Relaxed structures: Fm-3m NiO(100) on Fm-3m CrN(100)

1 cell of NiO(100) on 1 of CrN(100), with [011] along [011]; the film is strained by +1.7% and −1.7% in the plane and +0.2% along its normal. The learned potential PET-MAD placed the film on the substrate, for up to three pairs of terminations. DFT then relaxed up to 6 Å on each side of the interface, with the rest of the substrate held and the rest of the film rigid, and the same atoms of each slab alone.

The interface (22 Cr, 22 N, 18 Ni and 18 O atoms), relaxed in r2SCAN+rVV10:
80
Lattice="2.9853 0 0 0 5.7655 0 0 0 53.76" pbc="T T F"
N 1.493 0.397 7.088
Cr 0 1.839 7.088
N 1.493 3.28 7.088
Cr 0 4.721 7.088
Cr 1.493 0.502 9.161
N 0 1.943 9.161
Cr 1.493 3.385 9.161
N 0 4.826 9.161
N 1.493 0.606 11.233
Cr 0 2.048 11.233
N 1.493 3.489 11.233
Cr 0 4.93 11.233
Cr 1.493 0.711 13.305
N 0 2.152 13.305
Cr 1.493 3.593 13.305
N 0 5.035 13.305
N 1.493 0.815 15.378
Cr 0 2.256 15.378
N 1.493 3.698 15.378
Cr 0 5.139 15.378
Cr 1.493 0.919 17.45
N 0 2.361 17.45
Cr 1.493 3.802 17.45
N 0 5.244 17.45
N 1.493 1.024 19.523
Cr 0 2.465 19.523
N 1.493 3.906 19.523
Cr 0 5.348 19.523
Cr 1.493 1.128 21.595
N 0 2.57 21.595
Cr 1.493 4.011 21.595
N 0 5.452 21.595
N 1.493 1.23 23.664
Cr 0 2.675 23.665
N 1.493 4.112 23.664
Cr 0 5.558 23.665
Cr 1.493 1.347 25.738
N 0 2.773 25.746
Cr 1.493 4.229 25.738
N 0 5.656 25.746
Cr 0.001 0.005 27.785
N 1.493 1.456 27.799
Cr 0.001 2.888 27.785
N 1.493 4.338 27.799
Ni 1.494 1.407 29.873
O 0.001 2.858 29.882
Ni 1.494 4.29 29.873
O 0.001 5.741 29.882
O 1.495 1.427 31.968
Ni 0.003 2.867 31.969
O 1.495 4.31 31.968
Ni 0.003 5.75 31.969
Ni 1.496 1.433 34.043
O 0.004 2.874 34.044
Ni 1.496 4.316 34.044
O 0.004 5.757 34.044
Ni 0.004 0 36.119
O 1.497 1.441 36.119
Ni 0.004 2.882 36.119
O 1.497 4.324 36.119
O 0.004 0.005 38.197
Ni 1.497 1.446 38.197
O 0.004 2.887 38.197
Ni 1.497 4.329 38.197
Ni 0.004 0.01 40.276
O 1.497 1.451 40.276
Ni 0.004 2.892 40.276
O 1.497 4.334 40.276
O 0.004 0.009 42.366
Ni 1.496 1.451 42.385
O 0.003 2.892 42.366
Ni 1.496 4.334 42.384
Ni 0.001 0.01 44.486
O 1.495 1.451 44.468
Ni 0.002 2.892 44.487
O 1.494 4.334 44.466
O 0.002 0.009 46.596
Ni 1.494 1.451 46.583
O 0.002 2.892 46.596
Ni 1.495 4.333 46.583

The strained slab of Fm-3m NiO(100) alone (18 Ni and 18 O atoms), relaxed in r2SCAN+rVV10:
36
Lattice="2.9853 0 0 0 5.7655 0 0 0 30.24" pbc="T T F"
Ni 1.496 1.418 6.819
O 0.004 2.863 6.804
Ni 1.497 4.301 6.819
O 0.004 5.745 6.804
O 1.497 1.431 8.874
Ni 0.004 2.871 8.859
O 1.496 4.314 8.874
Ni 0.004 5.754 8.859
Ni 1.498 1.431 10.953
O 0.005 2.872 10.957
Ni 1.498 4.314 10.954
O 0.005 5.755 10.957
O 1.498 1.43 13.042
Ni 0.005 2.872 13.042
O 1.498 4.313 13.042
Ni 0.005 5.754 13.042
Ni 1.498 1.435 15.121
O 0.005 2.877 15.121
Ni 1.498 4.318 15.121
O 0.005 5.759 15.121
O 1.498 1.44 17.199
Ni 0.005 2.882 17.199
O 1.498 4.323 17.199
Ni 0.005 5.764 17.199
Ni 1.497 1.44 19.308
O 0.004 2.882 19.29
Ni 1.497 4.323 19.308
O 0.005 5.764 19.29
O 1.496 1.44 21.391
Ni 0.003 2.882 21.41
O 1.495 4.323 21.389
Ni 0.002 5.765 21.41
Ni 1.496 1.44 23.507
O 0.003 2.881 23.519
Ni 1.496 4.323 23.506
O 0.003 5.764 23.52
